Relaxed structures from a DFT study of As on Ga's site at the As core of the 90° Shockley partial in GaAs (F-43m)

They can include metastable forms and reference structures, such as a clean host or a free molecule. Learned potentials proposed many of the starting structures, and made any amorphous part.

The defect in the dipole's cell (As289Ga287), relaxed in r2SCAN:
576
Lattice="19.6274 -19.6999 0.0151 21.968 19.6999 -0.0305 0 0 16.0337" pbc="T T T"
As 20.43 -16.831 0.011
Ga 22.727 -16.012 0.017
As 22.629 -13.557 0.017
As 15.677 -13.533 0.01
Ga 17.999 -12.714 0.014
As 10.966 -10.251 0.027
As 17.966 -10.253 0.006
As 24.895 -10.236 0.008
Ga 13.295 -9.415 0.005
Ga 20.284 -9.43 0.021
As 20.328 -6.971 0.004
As 27.206 -6.989 0.001
Ga 29.509 -6.201 0.019
Ga 8.596 -6.115 0.017
Ga 22.646 -6.147 0.004
As 8.504 -3.659 0.017
As 22.767 -3.687 0
As 29.564 -3.742 0.012
Ga 3.81 -2.867 0.015
Ga 18.187 -2.849 0.008
As 18.534 -0.408 0.005
Ga 1.105 0.411 0.023
As 35.443 2.826 0.003
As 21.142 2.877 -0.003
As 14.36 2.999 -0.01
Ga 23.472 3.713 -0.006
Ga 37.756 3.708 -0.013
Ga 16.641 3.752 -0.001
As 30.598 6.106 0.031
As 16.71 6.187 0.005
As 23.581 6.166 -0.002
Ga 19.003 6.992 -0.003
Ga 25.91 6.979 0.002
Ga 32.933 6.96 0.001
As 12.135 9.408 -0.014
As 19.023 9.438 0.001
As 25.945 9.439 -0.002
Ga 14.43 10.203 0.025
Ga 21.319 10.265 -0.007
Ga 28.27 10.263 0.011
As 21.28 12.719 -0.01
As 28.246 12.726 -0.006
Ga 16.687 13.461 -0.009
Ga 23.583 13.543 -0.012
As 23.473 15.997 -0.022
Ga 18.848 16.796 -0.02
As 3.447 -0.417 0.079
Ga 7.909 0.395 0.058
Ga 30.583 3.621 0.086
As 14.404 12.642 0.067
Ga 31.873 -3.017 0.215
Ga 13.889 0.617 0.269
As 32.429 -0.627 0.723
Ga 11.645 0.607 1.302
As 34.722 -0.616 1.744
Ga 12.18 -6.047 1.943
As 12.241 -3.566 1.852
As 28.791 -0.473 1.948
Ga 24.328 0.429 1.932
As 10.971 2.929 1.894
Ga 8.705 7.007 1.946
As 16.981 -16.817 2.012
Ga 19.287 -15.988 2.016
As 19.17 -13.535 2.013
As 26.047 -13.508 1.989
Ga 14.47 -12.742 2.016
Ga 21.476 -12.718 2.01
As 14.463 -10.26 2.009
As 21.442 -10.261 2.011
As 28.316 -10.261 1.993
Ga 30.623 -9.511 2.003
Ga 9.808 -9.386 2.033
Ga 16.8 -9.432 2.015
Ga 23.744 -9.432 2.007
As 30.608 -7.083 2.007
As 16.842 -6.964 2.018
As 23.772 -6.979 2.006
As 9.829 -6.895 2.017
Ga 26.077 -6.173 2.001
Ga 19.178 -6.149 2.011
As 5.025 -3.67 2.026
As 19.307 -3.688 2.016
As 26.168 -3.716 1.997
Ga 35.106 -3.036 2.008
Ga 21.644 -2.854 2.001
Ga 28.471 -2.931 2.012
Ga 14.684 -2.809 1.979
As 21.973 -0.406 1.984
Ga 17.499 0.42 2.035
Ga 39.271 0.43 1.972
As 4.241 2.862 2.004
As 17.715 2.876 2.006
As 24.636 2.876 1.987
Ga 34.154 3.575 2.008
Ga 6.493 3.75 1.961
Ga 20.018 3.702 2.004
Ga 27.007 3.672 1.997
Ga 13.213 3.818 1.968
As 27.086 6.141 2
As 34.099 6.076 1.995
As 13.271 6.236 2
As 20.127 6.157 2.003
Ga 29.433 6.947 2.041
Ga 15.574 6.985 2.009
Ga 22.434 6.99 2.002
As 15.583 9.42 2.024
As 22.47 9.447 2
As 29.456 9.433 2.016
Ga 17.871 10.24 2.007
Ga 24.784 10.273 2
As 17.832 12.687 2.006
As 24.76 12.733 1.995
Ga 20.116 13.522 1.996
Ga 27.079 13.57 2.001
As 20.004 15.975 1.984
Ga 22.284 16.814 1.981
As 21.956 19.27 1.986
Ga 32.892 -6.304 2.114
Ga 7.346 -2.794 2.064
As 15.212 -0.399 2.06
Ga 4.651 0.415 2.068
As 31.707 2.773 2.137
As 32.856 -3.873 2.238
As 7.033 -0.341 2.203
Ga 31.035 0.398 2.452
As 11.756 -0.361 3.632
Ga 11.191 -2.749 3.912
As 38.074 -0.431 3.914
Ga 27.647 0.407 3.903
Ga 35.692 0.416 3.881
Ga 9.861 3.798 3.923
As 9.848 6.229 3.941
As 20.44 -16.826 4.018
Ga 22.733 -15.999 4.022
As 15.675 -13.542 4.015
As 22.619 -13.547 4.015
Ga 17.999 -12.718 4.015
Ga 24.91 -12.723 4.008
As 10.979 -10.259 4.026
As 17.971 -10.259 4.013
As 24.867 -10.276 4.008
Ga 27.163 -9.48 3.997
Ga 13.303 -9.385 4.005
Ga 20.291 -9.44 4.011
As 20.329 -6.981 4.01
As 27.16 -7.045 4.005
As 13.324 -6.897 3.983
Ga 29.469 -6.335 4.01
Ga 22.641 -6.151 4.007
Ga 15.681 -6.107 4.02
Ga 8.674 -6 4.027
As 29.461 -3.919 4
As 36.237 -3.769 4.031
As 22.761 -3.696 4.002
As 15.78 -3.641 4.029
As 8.7 -3.493 4.031
Ga 3.784 -2.882 4.019
Ga 25.075 -2.874 3.998
Ga 18.162 -2.846 4.017
As 3.442 -0.429 4.018
As 25.348 -0.42 3.972
Ga 1.126 0.418 3.995
Ga 14.054 0.395 4.046
Ga 20.873 0.424 4.022
As 28.148 2.831 4.024
As 14.285 2.869 3.956
As 21.154 2.875 4.003
As 35.415 2.858 3.996
As 7.577 2.996 3.989
Ga 16.578 3.69 4.001
Ga 23.485 3.705 3.995
Ga 37.753 3.7 3.978
As 16.68 6.143 4.011
As 23.594 6.166 4
Ga 32.938 6.948 4.008
Ga 12.138 7.014 4.002
Ga 18.979 6.963 4.005
Ga 25.923 6.99 4.001
As 12.137 9.441 4.009
As 19.01 9.414 4.006
As 25.964 9.459 4
Ga 14.444 10.193 4.037
Ga 21.307 10.251 4.005
Ga 28.293 10.303 4.009
As 21.271 12.705 4
As 28.306 12.787 3.999
Ga 16.689 13.481 4.018
Ga 23.572 13.531 3.996
As 23.455 15.984 3.987
Ga 18.851 16.817 3.98
As 18.524 -0.402 4.075
Ga 30.568 3.614 4.132
As 30.594 6.1 4.072
As 14.424 12.621 4.078
Ga 31.67 -3.044 4.241
Ga 8.071 0.606 4.289
As 31.155 -0.64 4.768
Ga 10.31 0.597 5.327
As 28.852 -0.621 5.762
As 34.776 -0.48 5.927
Ga 39.249 0.418 5.928
As 10.942 2.92 5.906
As 16.958 -16.826 6.016
Ga 19.272 -16 6.02
As 19.16 -13.543 6.021
As 26.045 -13.506 6.025
Ga 14.506 -12.7 6.018
Ga 21.469 -12.726 6.021
As 21.432 -10.268 6.015
As 28.318 -10.263 5.997
As 14.482 -10.233 6.006
Ga 30.617 -9.486 6.027
Ga 9.808 -9.391 6.026
Ga 16.815 -9.423 6.015
Ga 23.735 -9.443 6.011
As 30.606 -7.055 6.037
As 16.856 -6.963 6.01
As 23.757 -6.993 6.012
As 9.828 -6.9 6.028
Ga 26.062 -6.202 6.01
Ga 19.189 -6.148 6.012
Ga 12.176 -6.049 6.007
As 26.128 -3.756 6.01
As 5 -3.701 6.015
As 19.317 -3.692 6.009
As 12.228 -3.563 6.004
Ga 28.427 -3.026 5.985
Ga 21.653 -2.86 6.009
Ga 35.079 -2.944 6.017
Ga 7.307 -2.813 6.014
As 21.989 -0.414 6.017
Ga 24.307 0.441 5.997
As 4.237 2.868 6.009
As 17.694 2.872 6.008
As 24.619 2.885 6.008
Ga 13.232 3.71 5.97
Ga 20.012 3.691 6.003
Ga 26.974 3.701 6
Ga 34.233 3.692 6.038
Ga 6.5 3.752 6.018
As 20.122 6.149 6.008
As 13.257 6.16 5.99
As 27.075 6.161 6.012
As 34.152 6.154 6.011
Ga 8.711 6.998 5.962
Ga 15.554 6.959 6.018
Ga 22.432 6.978 6.003
Ga 29.417 6.975 6.047
As 15.576 9.4 6.039
As 22.467 9.435 6.006
As 29.449 9.452 6.019
Ga 17.869 10.22 6.012
Ga 24.781 10.258 6.005
As 17.839 12.665 6.009
As 24.75 12.716 5.999
Ga 20.116 13.528 6.002
Ga 27.066 13.546 5.997
As 20.005 15.985 5.989
Ga 22.287 16.823 5.99
As 21.973 19.283 5.965
Ga 32.9 -6.292 6.091
Ga 14.64 -2.78 6.056
As 6.751 -0.405 6.094
Ga 4.471 0.406 6.053
Ga 17.323 0.428 6.067
As 32.868 -3.858 6.171
As 14.932 -0.33 6.196
As 31.907 2.825 6.151
Ga 32.549 0.442 6.458
As 10.199 -0.388 7.637
Ga 10.815 -2.775 7.912
As 25.508 -0.418 7.938
Ga 27.9 0.42 7.897
Ga 35.928 0.389 7.884
Ga 9.874 3.768 7.925
As 20.43 -16.831 8.026
Ga 22.726 -16.011 8.021
As 22.628 -13.555 8.017
As 15.676 -13.533 8.027
Ga 17.999 -12.714 8.026
Ga 24.907 -12.681 8.017
As 10.965 -10.251 8.032
As 17.966 -10.252 8.027
As 24.894 -10.235 8.009
Ga 13.294 -9.414 8.006
Ga 20.282 -9.428 8.009
Ga 27.197 -9.438 7.998
As 20.327 -6.97 8.024
As 27.206 -6.989 8.014
As 13.355 -6.941 7.989
Ga 29.508 -6.201 8.034
Ga 8.596 -6.115 8.034
Ga 15.706 -6.139 8.019
Ga 22.646 -6.147 8.017
As 36.228 -3.798 8.003
As 8.504 -3.659 8.034
As 15.832 -3.682 8.011
As 22.766 -3.687 8.017
As 29.563 -3.744 8.027
Ga 3.81 -2.867 8.031
Ga 25.087 -2.86 8.01
Ga 18.186 -2.848 8.008
As 18.534 -0.408 8.011
As 38.224 -0.439 7.965
Ga 1.104 0.411 8.038
Ga 20.856 0.43 7.998
As 35.443 2.826 8.02
As 7.63 2.876 7.998
As 21.142 2.877 8.011
As 28.184 2.859 7.982
As 14.36 2.999 8.007
Ga 23.472 3.713 8.009
Ga 37.756 3.709 8.005
Ga 16.641 3.752 8.016
As 30.597 6.107 8.045
As 9.842 6.202 7.961
As 16.71 6.187 8.022
As 23.581 6.166 8.013
Ga 12.139 6.977 7.992
Ga 19.003 6.992 8.014
Ga 25.91 6.979 8.018
Ga 32.933 6.96 8.014
As 12.135 9.408 8.003
As 19.023 9.438 8.019
As 25.945 9.439 8.015
Ga 14.43 10.203 8.042
Ga 21.319 10.265 8.011
Ga 28.27 10.263 8.026
As 21.28 12.719 8.007
As 28.246 12.726 8.011
Ga 16.687 13.461 8.007
Ga 23.583 13.543 8.004
As 23.473 15.997 7.995
Ga 18.848 16.796 7.996
As 3.446 -0.418 8.094
Ga 7.909 0.395 8.074
Ga 30.583 3.622 8.1
As 14.404 12.642 8.084
Ga 31.871 -3.017 8.229
Ga 13.889 0.617 8.285
As 32.427 -0.629 8.736
Ga 11.645 0.607 9.319
As 34.72 -0.621 9.757
As 21.503 -10.305 9.944
As 12.242 -3.567 9.868
Ga 24.33 0.434 9.947
As 10.971 2.929 9.911
As 16.977 -16.823 10.029
Ga 19.284 -15.994 10.032
As 19.163 -13.541 10.029
As 26.047 -13.509 10.004
Ga 21.479 -12.754 10.022
Ga 14.463 -12.748 10.031
As 14.437 -10.264 10.014
As 28.31 -10.26 10.003
Ga 30.619 -9.511 10.017
Ga 9.812 -9.386 10.045
Ga 16.765 -9.439 10.016
Ga 23.777 -9.423 10.019
As 30.607 -7.083 10.023
As 16.846 -6.968 10.04
As 23.776 -6.971 10.021
As 9.829 -6.895 10.033
Ga 26.082 -6.169 10.015
Ga 19.174 -6.118 10.013
Ga 12.179 -6.048 9.959
As 5.025 -3.67 10.043
As 19.301 -3.664 10.022
As 26.171 -3.712 10.015
Ga 35.106 -3.038 10.022
Ga 28.474 -2.929 10.028
Ga 14.686 -2.808 9.995
Ga 21.645 -2.846 10.016
As 28.793 -0.472 9.964
As 21.974 -0.4 9.998
Ga 17.501 0.416 10.047
Ga 39.27 0.426 9.988
As 4.239 2.865 10.014
As 17.717 2.873 10.02
As 24.637 2.879 10.002
Ga 34.15 3.572 10.024
Ga 6.493 3.749 9.977
Ga 20.019 3.701 10.02
Ga 27.009 3.675 10.013
Ga 13.213 3.818 9.985
As 27.087 6.143 10.016
As 34.094 6.073 10.01
As 13.27 6.236 10.018
As 20.127 6.156 10.019
Ga 8.706 7.008 9.961
Ga 15.574 6.984 10.026
Ga 22.434 6.989 10.019
As 15.581 9.419 10.042
As 22.471 9.446 10.017
As 29.459 9.434 10.031
Ga 17.87 10.239 10.024
Ga 24.785 10.273 10.018
As 17.831 12.686 10.023
As 24.761 12.733 10.012
Ga 20.115 13.522 10.013
Ga 27.079 13.57 10.018
As 20.004 15.975 10
Ga 22.284 16.813 9.998
As 21.956 19.269 10.002
Ga 32.891 -6.305 10.131
Ga 7.346 -2.793 10.081
As 15.213 -0.398 10.076
Ga 4.649 0.418 10.082
Ga 29.435 6.948 10.057
As 7.032 -0.341 10.219
As 31.705 2.773 10.152
As 32.854 -3.874 10.253
Ga 31.037 0.398 10.467
As 11.757 -0.361 11.649
Ga 11.193 -2.75 11.929
As 38.072 -0.433 11.931
Ga 27.656 0.42 11.919
Ga 35.684 0.403 11.896
Ga 9.859 3.799 11.94
As 20.438 -16.829 12.035
Ga 22.734 -16.007 12.038
As 15.645 -13.578 12.032
As 22.625 -13.556 12.032
Ga 17.963 -12.775 12.032
Ga 24.916 -12.728 12.024
As 10.976 -10.259 12.043
As 17.811 -10.345 12.03
As 24.875 -10.279 12.025
Ga 27.17 -9.478 12.014
Ga 13.298 -9.386 12.022
As 20.271 -9.428 12.029
As 27.161 -7.044 12.021
As 13.324 -6.897 12
As 20.366 -6.814 12.024
Ga 29.47 -6.334 12.027
Ga 15.681 -6.107 12.037
Ga 22.687 -6.095 12.023
Ga 8.674 -6 12.044
As 29.462 -3.918 12.017
As 36.235 -3.77 12.048
As 22.785 -3.653 12.019
As 15.78 -3.641 12.046
As 8.701 -3.493 12.048
Ga 3.784 -2.88 12.036
Ga 18.161 -2.841 12.034
Ga 25.094 -2.845 12.015
As 3.442 -0.426 12.035
As 25.36 -0.4 11.989
Ga 1.125 0.416 12.012
Ga 20.874 0.425 12.039
As 28.153 2.839 12.041
As 35.398 2.84 12.013
As 14.286 2.869 11.973
As 21.155 2.876 12.02
As 7.575 2.996 12.006
Ga 16.58 3.685 12.018
Ga 23.486 3.707 12.012
Ga 37.733 3.673 11.996
As 16.68 6.139 12.028
As 9.847 6.231 11.958
As 23.595 6.167 12.017
Ga 32.938 6.948 12.025
Ga 12.137 7.014 12.019
Ga 18.979 6.962 12.022
Ga 25.925 6.991 12.018
As 12.131 9.442 12.026
As 19.01 9.413 12.023
As 25.968 9.46 12.017
Ga 21.307 10.251 12.021
Ga 28.298 10.303 12.026
As 21.271 12.705 12.017
As 28.306 12.787 12.016
Ga 16.687 13.48 12.035
Ga 23.572 13.531 12.013
As 23.455 15.984 12.004
Ga 18.85 16.816 11.997
As 18.524 -0.399 12.092
Ga 14.056 0.395 12.063
Ga 30.571 3.617 12.149
As 30.596 6.102 12.089
Ga 14.439 10.192 12.054
As 14.422 12.621 12.094
Ga 31.672 -3.045 12.258
Ga 8.071 0.606 12.305
As 31.158 -0.64 12.784
Ga 10.31 0.597 13.343
As 28.855 -0.619 13.777
As 34.776 -0.486 13.948
Ga 39.249 0.414 13.946
As 10.941 2.921 13.922
As 16.955 -16.832 14.033
Ga 19.269 -16.006 14.039
As 19.154 -13.55 14.04
As 26.046 -13.507 14.044
Ga 21.474 -12.765 14.044
Ga 14.501 -12.705 14.037
As 28.313 -10.262 14.02
As 14.457 -10.237 14.034
Ga 30.613 -9.486 14.046
Ga 9.813 -9.391 14.048
Ga 16.782 -9.429 14.047
Ga 23.769 -9.435 14.032
As 16.86 -6.967 14.022
As 23.761 -6.985 14.03
As 9.828 -6.9 14.046
Ga 26.068 -6.199 14.029
Ga 12.176 -6.051 14.025
Ga 19.185 -6.12 14.043
As 26.132 -3.751 14.026
As 5 -3.7 14.032
As 19.313 -3.671 14.036
As 12.23 -3.564 14.022
Ga 28.43 -3.024 14.002
Ga 21.655 -2.853 14.028
Ga 35.079 -2.949 14.036
Ga 7.307 -2.813 14.031
As 21.99 -0.408 14.036
Ga 24.308 0.445 14.015
As 4.235 2.87 14.032
As 17.695 2.869 14.028
As 24.621 2.889 14.026
Ga 13.232 3.711 13.986
Ga 20.013 3.69 14.021
Ga 26.976 3.703 14.019
Ga 6.499 3.751 14.036
As 20.122 6.149 14.025
As 13.257 6.16 14.007
As 27.076 6.163 14.03
As 34.147 6.151 14.03
Ga 8.711 6.999 13.98
Ga 15.554 6.958 14.033
Ga 22.433 6.978 14.021
As 22.468 9.435 14.023
As 29.453 9.452 14.039
Ga 17.868 10.219 14.028
Ga 24.782 10.258 14.021
As 17.838 12.665 14.026
As 24.751 12.716 14.016
Ga 20.116 13.528 14.019
Ga 27.066 13.547 14.014
As 20.005 15.985 14.006
Ga 22.287 16.823 14.007
As 21.974 19.282 13.983
As 21.495 -10.316 14.116
As 30.604 -7.055 14.055
Ga 32.899 -6.293 14.108
Ga 14.642 -2.78 14.073
As 6.751 -0.404 14.111
Ga 4.471 0.408 14.072
Ga 17.325 0.424 14.089
Ga 34.229 3.688 14.056
Ga 29.419 6.976 14.065
As 15.575 9.399 14.054
As 32.867 -3.86 14.189
As 14.933 -0.33 14.214
As 31.904 2.823 14.17
Ga 32.55 0.441 14.476
As 10.199 -0.388 15.653
Ga 10.815 -2.775 15.929
Ga 27.9 0.42 15.914
Ga 35.929 0.389 15.901
Ga 9.874 3.768 15.942
Ga 24.907 -12.681 16.034
Ga 27.198 -9.438 16.029
As 13.356 -6.941 16.007
Ga 15.707 -6.139 16.031
As 36.228 -3.797 16.022
As 15.832 -3.682 16.029
Ga 25.087 -2.86 16.025
As 25.508 -0.418 15.955
As 38.224 -0.44 15.984
Ga 20.855 0.43 16.019
As 7.63 2.876 16.016
As 28.184 2.859 16
As 9.842 6.202 15.978
Ga 12.139 6.977 16.009
